Relaxed structures: F-43m CdTe(110) on R-3m AgScO2(01-12)

2 cells of CdTe(110) on 3 of AgScO2(01-12), with [001] along [01-1-1]; the film is strained by +4.0% and −1.0% in the plane and −0.7% along its normal. The learned potential PET-MAD placed the film on the substrate, for up to three pairs of terminations. DFT then relaxed up to 6 Å on each side of the interface, with the rest of the substrate held and the rest of the film rigid, and the same atoms of each slab alone.

The interface (21 Ag, 20 Cd, 42 O, 21 Sc and 20 Te atoms), relaxed in r2SCAN+rVV10:
124
Lattice="0 6.4604 0 -9.5981 0 0 0 0 53.76" pbc="T T F"
O -6.4 3.623 7.091
O -3.201 3.623 7.091
O -0.001 3.623 7.091
Ag -6.4 1.649 7.671
Ag -3.2 1.649 7.671
Ag -0.001 1.649 7.671
Sc -7.997 4.682 7.681
Sc -4.798 4.682 7.681
Sc -1.598 4.682 7.681
O -6.399 6.079 8.116
O -3.199 6.079 8.116
O 0 6.079 8.116
O -7.998 4.469 9.694
O -4.799 4.469 9.694
O -1.599 4.469 9.694
Sc -6.399 5.757 10.2
Sc -3.2 5.757 10.2
Sc 0 5.757 10.2
Ag -7.998 2.486 10.276
Ag -4.798 2.486 10.276
Ag -1.599 2.486 10.276
O -7.997 0.5 10.811
O -4.798 0.5 10.811
O -1.599 0.5 10.811
O -6.399 5.272 12.271
O -3.199 5.272 12.271
O 0 5.272 12.271
Sc -7.998 0.061 12.861
Sc -4.799 0.061 12.861
Sc -1.6 0.061 12.861
Ag -6.399 3.292 12.861
Ag -3.199 3.292 12.861
Ag 0 3.292 12.861
O -6.399 1.311 13.452
O -3.199 1.311 13.452
O 0 1.311 13.452
O -7.998 6.064 14.926
O -4.799 6.064 14.926
O -1.6 6.064 14.926
Sc -6.399 0.854 15.517
Sc -3.199 0.854 15.517
Sc 0 0.854 15.517
Ag -7.998 4.084 15.517
Ag -4.799 4.084 15.517
Ag -1.6 4.084 15.517
O -7.998 2.103 16.108
O -4.799 2.103 16.108
O -1.6 2.103 16.108
O -6.399 0.396 17.581
O -3.199 0.396 17.581
O 0 0.396 17.581
Sc -7.998 1.646 18.172
Sc -4.799 1.646 18.172
Sc -1.6 1.646 18.172
Ag -6.399 4.876 18.172
Ag -3.199 4.876 18.172
Ag 0 4.876 18.172
O -6.399 2.896 18.762
O -3.199 2.896 18.762
O 0 2.896 18.762
O -8.011 1.178 20.221
O -4.799 1.186 20.206
O -1.587 1.178 20.222
Sc -6.411 2.41 20.817
Sc -3.187 2.41 20.817
Ag -8.006 5.643 20.808
Ag -1.592 5.643 20.808
Ag -4.799 5.663 20.777
Sc 0 2.419 20.867
O -4.799 3.681 21.369
O -8.001 3.671 21.473
O -1.597 3.671 21.473
O -6.372 1.947 22.807
O -3.226 1.948 22.808
O 0 1.961 22.898
Ag -6.392 6.32 23.248
Ag -3.204 6.32 23.247
Ag 0 6.341 23.281
Sc -4.799 3.247 23.358
Sc -7.963 3.225 23.518
Sc -1.634 3.225 23.52
O -6.341 4.35 24.092
O -3.258 4.351 24.096
O 0.001 4.366 24.165
Cd -4.788 5.722 25.788
Te -7.28 0.941 25.917
Te -2.302 0.943 25.916
Cd -9.59 5.705 26.113
Te -4.795 4.113 28.127
Cd -7.15 2.507 28.242
Cd -2.441 2.507 28.242
Te -9.595 3.985 28.287
Te -7.195 0.827 30.504
Te -2.396 0.827 30.504
Cd -9.594 5.729 30.504
Cd -4.795 5.729 30.504
Cd -7.195 2.499 32.795
Cd -2.396 2.499 32.795
Te -9.594 4.057 32.795
Te -4.795 4.057 32.795
Te -7.195 0.827 35.085
Te -2.396 0.827 35.085
Cd -9.594 5.729 35.085
Cd -4.795 5.729 35.085
Cd -7.195 2.499 37.376
Cd -2.396 2.499 37.376
Te -9.594 4.057 37.376
Te -4.795 4.057 37.376
Te -7.195 0.827 39.666
Te -2.396 0.827 39.666
Cd -9.594 5.729 39.666
Cd -4.795 5.729 39.666
Cd -7.195 2.499 41.957
Cd -2.396 2.499 41.957
Te -9.594 4.057 41.957
Te -4.795 4.057 41.957
Te -7.193 0.789 44.22
Te -2.394 0.789 44.22
Cd -9.591 5.689 44.307
Cd -4.792 5.689 44.307
Cd -7.196 2.987 45.943
Cd -2.397 2.987 45.943
Te -9.594 4.219 46.701
Te -4.795 4.219 46.701

The strained slab of F-43m CdTe(110) alone (20 Cd and 20 Te atoms), relaxed in r2SCAN+rVV10:
40
Lattice="0 6.4604 0 -9.5981 0 0 0 0 34.56" pbc="T T F"
Te -7.197 1.006 6.81
Te -2.398 1.006 6.81
Cd -4.8 6.237 7.569
Cd 0 6.237 7.569
Cd -7.196 2.483 9.203
Cd -2.396 2.483 9.203
Te -9.597 4.045 9.292
Te -4.798 4.045 9.292
Te -7.199 0.851 11.553
Te -2.4 0.851 11.553
Cd -4.799 5.753 11.553
Cd 0 5.753 11.553
Cd -7.199 2.523 13.843
Cd -2.4 2.523 13.843
Te -4.799 4.081 13.843
Te 0 4.081 13.843
Te -7.199 0.851 16.134
Te -2.4 0.851 16.134
Cd -4.799 5.753 16.134
Cd 0 5.753 16.134
Cd -7.199 2.523 18.424
Cd -2.4 2.523 18.424
Te -4.799 4.081 18.424
Te 0 4.081 18.424
Te -7.199 0.851 20.715
Te -2.4 0.851 20.715
Cd -4.799 5.753 20.715
Cd 0 5.753 20.715
Cd -7.199 2.523 23.006
Cd -2.4 2.523 23.006
Te -4.799 4.081 23.006
Te 0 4.081 23.006
Te -7.197 0.813 25.268
Te -2.398 0.813 25.268
Cd -9.595 5.713 25.356
Cd -4.796 5.713 25.356
Cd -7.2 3.011 26.992
Cd -2.401 3.011 26.992
Te -4.799 4.243 27.75
Te 0 4.243 27.75
